Relaxed point defects in In5Te3P3 (Pc)

Each is one defect in a periodic cell, named by the atoms that it adds and removes. Nearby atoms may have rearranged, and its site needn't be the most stable one. Unless it was free, the lattice is the bulk crystal's, which may come from another functional.

One interstitial P atom (In30P19Te18, charge +2, atomic moments summing to 0.5 μB), loosely relaxed in r2SCAN+rVV10:
67
Lattice="9.801 0 -6.9226 0 12.8326 0 2.4798 0 13.8863" pbc="T T T"
In 9.768 9.536 -6.695
Te 8.687 11.909 -5.903
In 4.931 5.342 -3.48
In 8.601 7.356 -3.493
In 4.944 1.185 -3.352
In 8.54 3.217 -3.366
Te 7.484 9.821 -2.717
P 7.341 5.342 -2.609
P 3.681 7.385 -2.58
Te 7.452 0.913 -2.365
In 3.595 3.356 -0.069
In 10.945 3.403 -0.092
In 7.372 5.441 -0.047
In 3.689 7.466 0.001
In 11.023 7.486 -0.021
In 10.863 11.702 -0.014
In 7.305 9.571 0.091
In 3.709 11.625 0.107
Te 2.13 1.087 0.73
Te 9.399 1.189 0.747
Te 6.236 3 0.772
P 2.424 5.416 0.864
P 9.774 5.441 0.877
P 6.113 7.448 0.857
P 2.438 9.522 0.869
P 9.785 9.548 0.854
Te 6.213 11.851 1.143
In 2.442 5.386 3.442
In 9.804 5.381 3.449
In 6.165 7.402 3.415
In 2.406 9.503 3.416
In 9.749 9.474 3.409
In 2.48 1.236 3.541
In 9.693 1.248 3.559
In 6.059 3.296 3.571
Te 0.877 11.782 4.123
P 1.194 3.322 4.286
P 8.517 3.359 4.344
P 4.862 5.417 4.312
P 1.209 7.445 4.334
Te 5.046 9.859 4.304
Te 8.284 11.733 4.273
P 8.558 7.429 4.356
Te 5.009 0.919 4.486
In 8.512 3.376 6.892
In 4.965 5.488 6.858
In 8.6 7.472 6.938
In 4.9 9.467 7.095
In 8.63 11.622 7.081
Te 3.813 3.017 7.626
Te 7.082 1.093 7.732
Te 11.165 2.983 7.68
Te 3.79 12.064 7.738
P 7.337 5.427 7.827
P 3.628 7.416 7.833
P 11.01 7.415 7.83
P 7.343 9.527 7.826
P 2.175 12.034 9.641
In 3.738 3.302 10.4
In 3.792 7.208 10.374
In 7.309 9.458 10.371
Te 5.833 11.734 11.175
P 6.137 3.287 11.262
P 2.418 5.286 11.277
Te 2.604 9.582 11.272
Te 2.56 0.89 11.455
In 2.508 5.44 13.843

One interstitial P atom (In30P19Te18, charge -2, atomic moments summing to 0.6 μB), loosely relaxed in r2SCAN+rVV10:
67
Lattice="9.801 0 -6.9226 0 12.8326 0 2.4798 0 13.8863" pbc="T T T"
In 9.736 9.54 -6.877
Te 8.756 3.035 -6.104
Te 8.691 11.818 -5.786
In 8.617 7.413 -3.519
In 8.595 3.341 -3.297
Te 7.333 0.947 -2.749
Te 7.483 9.858 -2.682
P 7.309 5.433 -2.599
Te 9.218 0.835 -0.158
In 3.649 3.353 -0.037
In 7.389 5.51 -0.036
In 3.67 7.465 -0.026
In 7.327 9.605 0.127
In 3.693 11.655 0.113
In 10.705 3.227 0.399
In 11.09 11.688 0.467
Te 6.297 3.043 0.783
P 2.401 9.523 0.773
Te 2.194 1.12 0.93
P 2.425 5.411 0.871
P 9.769 5.565 0.875
P 6.082 7.479 0.858
P 9.782 9.511 0.883
Te 6.191 11.888 1.146
P 9.213 2.305 2.439
In 10.606 0.312 3.042
In 2.42 9.514 3.314
In 9.779 5.507 3.447
In 6.126 7.38 3.418
In 9.655 9.436 3.424
In 2.369 5.32 3.474
In 6.113 3.369 3.624
In 2.422 1.265 3.764
Te 5.075 9.841 4.209
P 8.583 3.45 4.275
P 4.802 5.425 4.331
P 1.224 7.465 4.284
Te 8.36 11.746 4.268
P 8.488 7.45 4.418
Te 1.074 11.667 4.393
Te 5.033 1.011 4.497
P 1.17 3.358 4.573
In 8.603 3.306 6.838
In 4.913 5.387 6.894
In 1.246 7.527 6.855
In 8.587 7.426 6.989
In 4.937 9.484 7
In 8.658 11.599 7.052
Te 7.034 1.071 7.596
Te 3.727 2.955 7.733
P 7.334 5.348 7.813
P 3.665 7.416 7.77
P 11.026 7.417 7.799
P 7.371 9.497 7.827
Te 3.969 11.841 7.944
In 3.739 7.384 10.33
In 7.235 1.292 10.413
In 7.374 5.376 10.393
In 7.296 9.543 10.38
In 3.595 3.263 10.527
Te 2.545 9.804 11.121
P 2.413 5.425 11.231
Te 5.782 11.779 11.198
P 6.061 3.376 11.287
P 6.132 7.44 11.275
Te 2.712 1.03 11.841
In 2.526 5.448 13.785

One interstitial Te atom (In30P18Te19, charge -2), relaxed in r2SCAN+rVV10:
67
Lattice="9.801 0 -6.9226 0 12.8326 0 2.4798 0 13.8863" pbc="T T T"
In 9.797 9.527 -6.786
Te 8.809 2.967 -6.161
P 8.607 7.395 -6.018
Te 8.618 11.807 -5.806
In 4.918 5.345 -3.455
In 8.644 7.345 -3.464
In 4.923 1.184 -3.361
In 8.567 3.247 -3.357
Te 7.475 9.792 -2.686
P 7.342 5.358 -2.576
P 3.659 7.407 -2.585
Te 7.439 0.945 -2.357
In 3.646 3.372 -0.078
In 10.918 3.217 -0.045
In 0.074 5.428 -0.035
In 7.419 5.419 -0.009
In 11.012 7.35 0.047
In 3.667 7.446 0.003
In 7.198 9.513 0.104
In 3.753 11.596 0.147
Te 2.18 1.091 0.664
Te 9.278 1.143 0.824
Te 6.267 2.979 0.771
P 9.806 5.295 0.914
P 2.444 5.397 0.902
P 6.064 7.368 0.891
P 2.45 9.495 0.885
P 9.544 9.182 0.975
Te 6.254 11.853 1.142
In 2.354 9.528 3.44
In 2.515 1.219 3.454
In 9.858 1.156 3.52
In 9.835 5.307 3.486
In 2.456 5.36 3.491
In 6.151 7.33 3.457
In 9.629 9.326 3.493
In 6.173 3.295 3.576
Te 0.894 11.793 4.016
Te 8.283 11.697 4.238
P 1.218 3.292 4.315
Te 5.03 9.779 4.264
Te 5.07 0.96 4.433
P 8.613 3.266 4.372
P 4.881 5.35 4.373
P 1.232 7.424 4.393
P 8.52 7.275 4.463
In 2.241 0.244 6.488
In 8.65 3.35 6.915
In 5.023 5.421 6.945
In 8.672 7.405 7.025
In 8.619 11.529 7.021
In 4.842 9.488 7.064
Te 7.199 1.112 7.706
Te 3.83 3.011 7.717
P 3.667 7.358 7.818
P 7.357 9.424 7.775
P 7.42 5.361 7.867
Te 1.881 10.61 7.864
Te 4.592 11.991 8.097
In 7.313 9.461 10.312
In 3.737 7.35 10.374
In 3.665 3.248 10.514
Te 2.519 9.745 11.226
P 6.125 3.299 11.259
P 2.459 5.361 11.291
Te 5.865 11.7 11.26
Te 2.579 0.901 11.438

One interstitial Te atom (In30P18Te19, charge -1, atomic moments summing to 0.6 μB), relaxed in r2SCAN+rVV10:
67
Lattice="9.801 0 -6.9226 0 12.8326 0 2.4798 0 13.8863" pbc="T T T"
In 9.797 9.517 -6.787
Te 8.807 2.967 -6.154
P 8.599 7.394 -6.016
Te 8.671 11.815 -5.787
In 4.915 5.348 -3.454
In 8.636 7.358 -3.461
In 4.916 1.187 -3.379
In 8.542 3.257 -3.352
Te 7.485 9.814 -2.685
P 7.334 5.372 -2.571
P 3.658 7.409 -2.579
Te 7.422 0.951 -2.36
In 3.671 3.345 -0.092
In 10.938 3.307 -0.061
In 0.077 5.426 -0.032
In 7.411 5.434 -0.009
In 11.042 7.335 0.032
In 3.667 7.438 0.01
In 7.18 9.53 0.097
In 3.764 11.587 0.152
Te 2.163 1.08 0.607
Te 9.471 1.087 0.73
Te 6.302 2.971 0.777
P 9.795 5.315 0.925
P 2.462 5.372 0.89
P 6.06 7.381 0.9
P 2.45 9.497 0.889
P 9.492 9.09 1.008
Te 6.254 11.863 1.173
In 2.497 1.289 3.367
In 2.365 9.544 3.444
In 9.861 1.15 3.499
In 9.832 5.307 3.499
In 2.46 5.378 3.477
In 6.143 7.347 3.464
In 9.617 9.314 3.525
In 6.154 3.302 3.579
Te 0.931 11.861 4.074
P 1.204 3.317 4.302
P 8.603 3.25 4.346
Te 5.036 9.814 4.267
Te 8.296 11.705 4.264
Te 4.999 0.974 4.434
P 4.875 5.36 4.37
P 1.23 7.442 4.381
P 8.504 7.266 4.483
In 2.254 0.072 6.502
In 8.658 3.34 6.894
In 5.032 5.415 6.937
In 8.653 7.408 7.038
In 4.844 9.506 7.061
In 8.655 11.553 7.055
Te 7.192 1.111 7.682
Te 3.82 3.009 7.716
P 3.689 7.354 7.821
P 7.36 9.453 7.785
P 7.423 5.343 7.867
Te 1.816 10.491 7.884
Te 4.507 12.02 8.126
In 7.324 9.455 10.324
In 3.738 7.352 10.378
In 3.652 3.245 10.525
P 6.122 3.299 11.248
Te 2.51 9.744 11.234
P 2.455 5.364 11.294
Te 5.876 11.695 11.258
Te 2.568 0.895 11.436

One interstitial In atom (In31P18Te18, charge +3), relaxed in r2SCAN+rVV10:
67
Lattice="9.801 0 -6.9226 0 12.8326 0 2.4798 0 13.8863" pbc="T T T"
In 9.748 9.575 -6.627
Te 8.673 11.949 -5.881
In 8.613 7.322 -3.536
In 5.061 1.326 -3.448
In 8.567 3.223 -3.363
Te 7.51 9.8 -2.769
P 7.338 5.334 -2.641
Te 3.714 11.714 -2.579
Te 7.499 0.91 -2.358
In 3.644 3.308 -0.068
In 10.984 3.344 -0.088
In 7.383 5.403 -0.088
In 3.693 7.415 -0.013
In 11.018 7.405 -0.046
In 7.28 9.515 0.032
In 10.908 11.57 0.01
In 3.695 11.602 0.331
Te 6.294 2.948 0.728
Te 2.132 1.072 0.777
Te 9.505 1.07 0.755
P 2.447 5.365 0.849
P 6.112 7.397 0.818
P 9.752 9.464 0.805
P 9.778 5.37 0.856
P 2.427 9.466 0.865
Te 6.286 11.856 1.048
In 9.574 9.462 3.327
In 2.462 5.335 3.426
In 9.822 5.339 3.421
In 6.159 7.326 3.371
In 2.391 9.44 3.421
In 9.726 1.196 3.535
In 6.089 3.257 3.522
In 2.503 1.203 3.587
Te 5.069 9.815 4.161
Te 0.901 11.736 4.155
Te 8.226 11.741 4.244
P 1.213 3.288 4.296
P 8.543 3.309 4.309
P 4.875 5.353 4.291
P 1.207 7.381 4.313
P 8.548 7.374 4.32
Te 5.054 0.889 4.458
In 4.979 5.41 6.834
In 8.528 3.347 6.853
In 8.611 7.428 6.897
In 4.945 9.388 6.927
In 8.637 11.61 7.043
Te 3.825 11.934 7.52
Te 3.839 2.948 7.645
Te 7.062 1.067 7.687
Te 11.174 3.025 7.699
P 3.646 7.384 7.743
P 7.355 9.498 7.748
P 7.35 5.391 7.802
P 11.023 7.412 7.787
In 3.829 7.206 10.264
In 7.388 9.31 10.268
In 3.589 11.858 10.267
In 3.716 3.304 10.419
In 7.408 5.313 10.381
P 2.437 5.34 11.242
P 6.127 3.28 11.262
P 6.151 7.361 11.285
Te 2.433 9.491 11.274
Te 2.442 1.105 11.7
In 2.544 5.446 13.804

One interstitial In atom (In31P18Te18, charge +1), loosely relaxed in r2SCAN+rVV10:
67
Lattice="9.801 0 -6.9226 0 12.8326 0 2.4798 0 13.8863" pbc="T T T"
In 9.773 9.45 -6.856
Te 8.802 2.987 -6.131
P 8.569 7.371 -6.052
Te 8.794 11.803 -5.882
In 4.947 5.363 -3.465
In 8.685 7.358 -3.501
In 4.95 1.198 -3.435
In 8.654 3.354 -3.34
Te 7.698 0.809 -2.881
Te 7.546 9.82 -2.695
P 7.369 5.395 -2.563
P 3.709 7.396 -2.551
In 5.865 0.898 -0.583
In 3.65 3.267 -0.077
In 11.016 3.314 -0.012
In 0.099 5.426 -0.049
In 7.554 5.6 -0.031
In 3.75 7.385 0.023
In 7.414 9.537 0.093
In 3.629 11.482 0.162
Te 2.167 1.026 0.824
Te 9.507 1.055 0.798
P 2.487 5.342 0.896
P 9.904 5.406 0.931
P 6.168 7.477 0.9
P 2.411 9.381 0.895
P 9.852 9.512 0.881
Te 6.288 3.338 1.009
Te 6.161 11.641 1.409
In 2.446 9.422 3.445
In 9.827 9.452 3.432
In 2.538 5.339 3.48
In 9.887 5.348 3.516
In 6.253 7.343 3.463
In 2.535 1.189 3.618
In 9.907 1.178 3.614
In 6.172 3.266 3.826
Te 5.079 9.749 4.328
Te 1.015 11.699 4.288
Te 8.369 11.708 4.291
P 1.282 3.3 4.366
P 8.656 3.288 4.394
P 4.937 5.395 4.412
P 1.264 7.376 4.383
P 8.642 7.404 4.386
Te 5.07 0.886 4.539
In 8.628 3.31 6.943
In 4.991 5.444 6.963
In 8.632 7.43 6.968
In 1.339 7.461 6.963
In 4.934 9.565 7.136
In 1.348 11.616 7.09
In 8.725 11.585 7.097
Te 7.101 1.036 7.656
Te 3.876 2.965 7.707
P 7.407 5.365 7.848
P 7.407 9.502 7.833
P 3.738 7.439 7.86
Te 3.852 11.883 8.111
In 3.792 7.349 10.404
In 7.367 9.435 10.373
In 3.711 3.242 10.511
Te 2.678 9.802 11.175
Te 5.907 11.69 11.214
P 6.182 3.303 11.254
P 2.512 5.358 11.286
Te 2.624 0.943 11.532

One interstitial In atom (In31P18Te18, charge +2, atomic moments summing to 0.6 μB), relaxed in r2SCAN+rVV10:
67
Lattice="9.801 0 -6.9226 0 12.8326 0 2.4798 0 13.8863" pbc="T T T"
In 9.787 9.464 -6.843
Te 8.797 2.981 -6.201
P 8.557 7.396 -6.045
Te 8.785 11.842 -5.94
In 4.93 5.357 -3.469
In 8.679 7.357 -3.499
In 4.919 1.212 -3.43
In 8.667 3.392 -3.425
Te 7.671 0.796 -3.081
Te 7.536 9.811 -2.68
P 3.695 3.288 -2.603
P 7.353 5.384 -2.582
P 3.695 7.398 -2.561
In 6.795 0.835 -0.357
In 3.558 3.337 -0.067
In 7.534 5.58 -0.054
In 3.734 7.428 0.01
In 7.409 9.488 0.106
In 3.666 11.547 0.157
Te 2.173 1.044 0.79
Te 9.605 1.045 0.823
P 2.451 5.403 0.902
P 9.869 5.403 0.934
P 6.145 7.445 0.906
P 2.431 9.444 0.887
P 9.837 9.498 0.904
Te 6.176 3.342 0.994
Te 6.129 11.568 1.473
In 2.436 9.425 3.431
In 2.518 5.349 3.482
In 9.879 5.345 3.521
In 6.25 7.332 3.468
In 9.835 9.458 3.458
In 2.535 1.177 3.595
In 9.857 1.171 3.704
In 6.125 3.233 3.845
P 1.268 3.285 4.335
Te 5.066 9.735 4.33
Te 0.989 11.71 4.265
Te 8.337 11.695 4.318
P 8.614 3.295 4.39
P 4.918 5.383 4.4
P 1.252 7.386 4.385
P 8.639 7.405 4.392
Te 5.048 0.845 4.579
In 8.597 3.312 6.943
In 1.226 3.374 6.871
In 4.98 5.439 6.953
In 8.621 7.438 6.972
In 1.318 7.457 6.963
In 1.372 11.54 7.05
In 4.915 9.554 7.142
In 8.687 11.586 7.126
Te 7.065 1.045 7.666
Te 3.862 2.961 7.708
P 7.391 5.37 7.848
P 7.384 9.501 7.845
P 3.716 7.426 7.85
Te 3.835 11.871 8.135
In 3.776 7.349 10.392
In 7.361 9.441 10.383
In 3.693 3.221 10.517
Te 2.69 9.807 11.185
Te 5.942 11.743 11.249
P 2.507 5.35 11.277
Te 2.614 0.9 11.495
In 2.55 5.453 13.825

P in place of one Te atom (In30P19Te17, charge -1), relaxed in r2SCAN+rVV10:
66
Lattice="9.801 0 -6.9226 0 12.8326 0 2.4798 0 13.8863" pbc="T T T"
In 9.762 9.538 -6.828
Te 8.692 11.865 -5.843
In 4.928 5.353 -3.481
In 8.617 7.364 -3.498
In 8.54 3.292 -3.36
In 4.956 1.245 -3.349
Te 7.499 9.83 -2.709
P 3.673 3.326 -2.562
P 7.33 5.393 -2.562
Te 7.462 0.981 -2.345
In 10.973 3.365 -0.055
In 0.089 5.432 -0.061
In 3.918 3.351 0.023
In 7.29 5.257 0.039
In 3.7 7.458 0.002
In 11.035 7.459 -0.001
In 7.313 9.533 0.104
In 3.722 11.636 0.117
Te 2.228 1.143 0.757
Te 9.478 1.105 0.779
P 6.299 3.062 0.759
P 6.13 7.404 0.842
P 2.428 9.526 0.842
P 2.49 5.365 0.855
P 9.764 5.412 0.874
P 9.783 9.531 0.851
Te 6.251 11.868 1.083
In 6.117 3.281 3.269
In 2.497 5.374 3.44
In 6.167 7.382 3.403
In 2.396 9.503 3.398
In 9.756 9.495 3.405
In 9.841 5.36 3.455
In 2.541 1.24 3.564
In 9.872 1.252 3.579
Te 5.056 9.847 4.22
Te 0.949 11.788 4.235
Te 8.306 11.774 4.249
P 1.212 3.326 4.309
P 8.53 3.328 4.281
P 4.925 5.36 4.289
P 1.229 7.431 4.334
P 8.58 7.429 4.342
Te 5.06 1.051 4.55
In 8.531 3.352 6.833
In 4.972 5.427 6.844
In 8.621 7.463 6.929
In 4.87 9.551 7.024
In 1.263 11.65 7.047
In 8.65 11.618 7.054
Te 7.087 1.082 7.729
Te 3.829 3 7.719
Te 11.181 3.005 7.712
P 7.363 5.406 7.813
P 3.676 7.416 7.772
P 11.046 7.41 7.817
P 7.341 9.52 7.786
Te 3.79 11.865 8.037
In 3.76 7.379 10.338
In 7.322 9.493 10.344
In 3.702 3.284 10.537
Te 2.615 9.821 11.17
Te 5.867 11.767 11.19
P 2.465 5.402 11.263
P 6.153 7.427 11.289
Te 2.58 0.971 11.507

P in place of one In atom (In29P19Te18, charge +2), loosely relaxed in r2SCAN+rVV10:
66
Lattice="9.801 0 -6.9226 0 12.8326 0 2.4798 0 13.8863" pbc="T T T"
In 9.761 9.679 -6.883
Te 8.84 2.998 -6.154
P 8.639 7.509 -6.079
Te 8.634 11.899 -5.763
In 8.617 7.441 -3.515
In 4.887 1.186 -3.375
In 8.517 3.265 -3.36
Te 7.46 9.916 -2.691
P 7.351 5.417 -2.616
Te 7.407 0.932 -2.374
In 3.662 3.323 -0.096
In 10.998 3.341 -0.092
In 7.412 5.441 -0.056
In 0.079 5.484 -0.056
In 3.764 7.499 -0.057
P 3.65 11.524 0.025
In 7.318 9.575 0.091
Te 2.234 0.781 0.698
Te 9.533 1.05 0.788
Te 6.3 2.976 0.787
P 9.819 5.412 0.842
P 2.527 9.732 0.759
P 2.487 5.427 0.856
P 6.151 7.449 0.88
P 9.791 9.572 0.879
Te 5.813 11.78 1.156
In 2.463 5.382 3.446
In 9.843 5.365 3.435
In 6.175 7.347 3.446
In 9.706 9.445 3.425
In 2.454 9.58 3.39
In 2.507 1.185 3.593
In 9.86 1.232 3.588
In 6.115 3.273 3.599
Te 8.29 11.762 4.202
P 1.201 3.3 4.266
P 8.582 3.324 4.325
P 4.876 5.373 4.343
P 1.242 7.492 4.281
Te 5.089 9.815 4.279
P 8.57 7.388 4.365
Te 0.988 11.756 4.402
Te 5.037 0.914 4.535
In 8.643 3.339 6.875
In 5.005 5.441 6.899
In 1.241 7.5 6.881
In 8.684 7.455 6.946
In 8.62 11.625 7.035
In 4.939 9.472 7.076
In 1.412 11.649 7.244
Te 7.107 1.116 7.686
Te 3.837 3 7.698
P 7.426 5.392 7.82
P 3.66 7.412 7.802
P 7.393 9.499 7.785
Te 4.06 11.896 8.103
In 7.296 9.499 10.33
In 7.41 5.357 10.403
In 3.726 7.357 10.363
In 3.646 3.273 10.506
Te 2.564 9.809 11.122
Te 5.632 11.724 11.106
P 6.114 3.304 11.248
P 2.445 5.383 11.274
P 6.141 7.426 11.264
Te 2.562 0.961 11.511

P in place of one In atom (In29P19Te18, charge +1, atomic moments summing to 0.6 μB), loosely relaxed in r2SCAN+rVV10:
66
Lattice="9.801 0 -6.9226 0 12.8326 0 2.4798 0 13.8863" pbc="T T T"
In 9.788 9.611 -6.887
Te 8.776 2.996 -6.165
Te 8.668 11.863 -5.801
In 8.649 7.408 -3.525
In 8.535 3.281 -3.362
In 4.927 1.189 -3.317
Te 7.506 9.876 -2.718
P 7.348 5.417 -2.616
Te 7.456 0.957 -2.343
In 10.984 3.343 -0.06
In 3.629 3.374 -0.06
In 7.436 5.422 -0.056
In 3.769 7.447 -0.058
In 7.321 9.507 0.064
P 3.589 11.479 0.08
P 2.542 9.588 0.745
Te 9.514 1.048 0.784
Te 2.117 1.12 0.76
Te 6.286 2.988 0.768
P 9.826 5.416 0.877
P 2.465 5.451 0.875
P 6.15 7.405 0.879
P 9.779 9.556 0.86
Te 5.843 11.727 1.011
In 6.193 7.364 3.444
In 9.731 9.482 3.413
In 2.456 9.565 3.365
In 2.475 5.385 3.462
In 9.847 5.365 3.47
In 9.878 1.233 3.584
In 2.523 1.256 3.561
In 6.113 3.277 3.573
Te 5.096 9.836 4.234
Te 8.276 11.78 4.209
P 1.199 3.331 4.313
P 8.575 3.316 4.329
P 4.892 5.385 4.337
P 1.257 7.49 4.298
Te 0.989 11.784 4.299
P 8.591 7.417 4.362
Te 5.031 0.964 4.581
In 8.581 3.325 6.885
In 4.977 5.428 6.892
In 1.252 7.493 6.9
In 8.653 7.467 6.947
In 4.911 9.518 7.037
In 8.64 11.623 7.026
In 1.367 11.636 7.128
Te 7.075 1.072 7.746
Te 3.835 2.98 7.703
P 7.393 5.396 7.81
P 3.675 7.424 7.788
P 11.09 7.472 7.801
P 7.368 9.517 7.788
Te 3.929 11.861 8.088
In 3.742 7.379 10.348
In 7.336 9.471 10.34
In 7.408 5.341 10.388
In 3.665 3.271 10.509
Te 2.595 9.834 11.125
P 6.126 3.307 11.273
P 2.464 5.394 11.267
P 6.155 7.411 11.259
Te 5.776 11.682 11.296
Te 2.579 0.966 11.53
In 2.551 5.461 13.821

Te in place of one In atom (In29P18Te19, charge +3), loosely relaxed in r2SCAN+rVV10:
66
Lattice="9.801 0 -6.9226 0 12.8326 0 2.4798 0 13.8863" pbc="T T T"
In 9.742 9.631 -6.849
Te 8.938 2.991 -6.113
P 8.623 7.479 -6.038
Te 8.619 11.872 -5.756
In 8.588 7.441 -3.468
In 8.512 3.243 -3.301
Te 7.43 9.931 -2.666
P 7.334 5.4 -2.604
Te 7.331 0.905 -2.402
In 3.612 3.381 -0.079
In 3.802 7.486 -0.05
In 11.008 3.36 -0.043
In 7.4 5.429 -0.044
In 0.118 5.51 -0.039
Te 3.76 11.601 -0.009
In 7.392 9.597 0.123
Te 1.91 1.126 0.731
Te 9.526 1.057 0.742
Te 6.257 2.963 0.788
P 9.806 5.412 0.862
P 2.503 5.476 0.884
P 6.185 7.471 0.878
P 2.476 9.575 0.853
P 9.865 9.55 0.885
Te 6.103 11.762 1.474
In 9.848 5.383 3.432
In 6.176 7.322 3.435
In 9.728 9.423 3.421
In 9.841 1.244 3.537
In 2.451 5.384 3.469
In 2.426 9.535 3.462
In 2.438 1.248 3.584
In 6.097 3.265 3.602
Te 8.302 11.752 4.166
P 1.177 3.332 4.332
P 8.586 3.333 4.285
P 1.213 7.466 4.324
Te 5.068 9.767 4.314
P 4.87 5.36 4.354
P 8.568 7.388 4.362
Te 0.984 11.763 4.398
Te 4.989 0.883 4.479
In 8.694 3.337 6.816
In 5.038 5.412 6.906
In 8.701 7.426 6.929
In 1.27 7.462 6.904
In 8.605 11.609 7.018
In 4.963 9.385 7.084
In 1.403 11.66 7.24
Te 7.139 1.149 7.572
Te 3.845 2.987 7.717
P 7.468 5.365 7.818
P 3.678 7.361 7.843
P 7.417 9.465 7.752
Te 4.153 11.936 7.946
In 7.28 9.521 10.285
In 7.324 1.239 10.397
In 7.404 5.363 10.402
In 3.744 7.334 10.403
In 3.64 3.273 10.522
Te 5.518 11.785 10.665
Te 2.573 9.788 11.157
P 6.098 3.324 11.256
P 2.437 5.374 11.3
P 6.158 7.446 11.269
Te 2.535 0.933 11.459

Te in place of one In atom (In29P18Te19, charge +1), loosely relaxed in r2SCAN+rVV10:
66
Lattice="9.801 0 -6.9226 0 12.8326 0 2.4798 0 13.8863" pbc="T T T"
In 9.752 9.589 -6.847
Te 8.689 11.872 -5.772
In 8.619 7.4 -3.517
In 4.908 1.212 -3.389
In 8.531 3.266 -3.36
Te 7.486 9.871 -2.704
P 7.338 5.4 -2.618
Te 7.43 0.929 -2.4
In 3.627 3.389 -0.074
In 7.421 5.426 -0.06
In 3.766 7.406 -0.055
In 10.97 3.34 -0.043
In 7.4 9.503 0.076
Te 3.708 11.567 0.163
Te 9.517 1.035 0.785
Te 1.949 1.34 0.798
Te 6.279 2.983 0.752
P 2.457 5.436 0.88
P 9.809 5.405 0.887
P 6.159 7.426 0.864
P 2.443 9.397 0.865
P 9.845 9.529 0.873
Te 6.276 11.793 1.201
In 6.183 7.353 3.429
In 2.423 9.496 3.443
In 9.736 9.467 3.421
In 2.458 5.368 3.464
In 9.842 5.364 3.465
In 9.864 1.225 3.587
In 2.504 1.27 3.553
In 6.111 3.273 3.559
Te 5.082 9.816 4.24
P 1.183 3.328 4.337
P 8.57 3.319 4.307
P 4.883 5.376 4.328
P 1.218 7.438 4.341
Te 0.998 11.774 4.303
Te 8.315 11.759 4.266
P 8.578 7.407 4.356
Te 5.028 0.933 4.502
In 8.564 3.362 6.858
In 4.971 5.439 6.887
In 1.269 7.456 6.924
In 8.643 7.453 6.934
In 4.941 9.515 7.043
In 1.368 11.627 7.126
In 8.656 11.633 7.078
Te 7.091 1.106 7.681
Te 3.828 2.992 7.697
Te 11.207 3.021 7.715
P 7.371 5.408 7.809
P 3.688 7.434 7.798
P 11.065 7.45 7.807
P 7.391 9.508 7.781
Te 3.964 11.911 8.007
In 7.31 9.505 10.329
In 7.4 5.358 10.386
In 3.75 7.37 10.36
In 3.67 3.269 10.507
Te 5.683 11.758 10.948
Te 2.593 9.814 11.156
P 6.127 3.321 11.26
P 2.462 5.386 11.263
P 6.158 7.428 11.267
Te 2.57 0.958 11.505
In 2.553 5.462 13.82

Te in place of one In atom (In29P18Te19, charge +2, atomic moments summing to 0.6 μB), loosely relaxed in r2SCAN+rVV10:
66
Lattice="9.801 0 -6.9226 0 12.8326 0 2.4798 0 13.8863" pbc="T T T"
In 9.757 9.622 -6.848
Te 8.801 3.027 -6.144
P 8.611 7.478 -6.056
Te 8.655 11.877 -5.764
In 8.608 7.425 -3.489
In 8.512 3.263 -3.332
Te 7.459 9.901 -2.676
P 7.334 5.407 -2.608
Te 7.374 0.92 -2.411
In 3.613 3.389 -0.079
In 7.408 5.422 -0.05
In 3.789 7.436 -0.053
In 10.983 3.35 -0.046
In 0.089 5.492 -0.048
Te 3.754 11.542 0.039
In 7.406 9.532 0.104
Te 9.521 1.044 0.766
Te 1.929 1.26 0.771
Te 6.26 2.969 0.765
P 9.806 5.411 0.872
P 2.475 5.458 0.885
P 6.172 7.439 0.876
P 2.478 9.482 0.852
P 9.863 9.538 0.881
Te 6.167 11.734 1.361
In 9.844 5.371 3.445
In 6.182 7.335 3.437
In 9.737 9.442 3.423
In 2.455 5.377 3.467
In 2.434 9.523 3.451
In 9.854 1.235 3.565
In 2.465 1.267 3.567
In 6.104 3.265 3.576
Te 8.318 11.752 4.219
P 1.172 3.334 4.333
P 8.575 3.326 4.294
P 4.877 5.364 4.34
P 1.222 7.458 4.33
Te 5.079 9.786 4.297
P 8.576 7.395 4.359
Te 0.991 11.769 4.352
Te 5.006 0.896 4.471
In 8.622 3.367 6.835
In 5.004 5.429 6.894
In 8.679 7.445 6.932
In 1.275 7.459 6.913
In 4.954 9.448 7.081
In 8.63 11.628 7.054
In 1.387 11.645 7.185
Te 7.116 1.137 7.617
Te 3.83 2.997 7.708
P 7.415 5.398 7.813
P 3.684 7.397 7.828
P 7.41 9.489 7.771
Te 4.063 11.936 7.971
In 7.301 9.506 10.311
In 7.346 1.222 10.439
In 7.403 5.359 10.394
In 3.748 7.344 10.388
In 3.655 3.274 10.516
Te 5.591 11.757 10.789
Te 2.587 9.794 11.155
P 6.112 3.322 11.255
P 2.445 5.379 11.286
P 6.159 7.434 11.269
Te 2.557 0.947 11.479
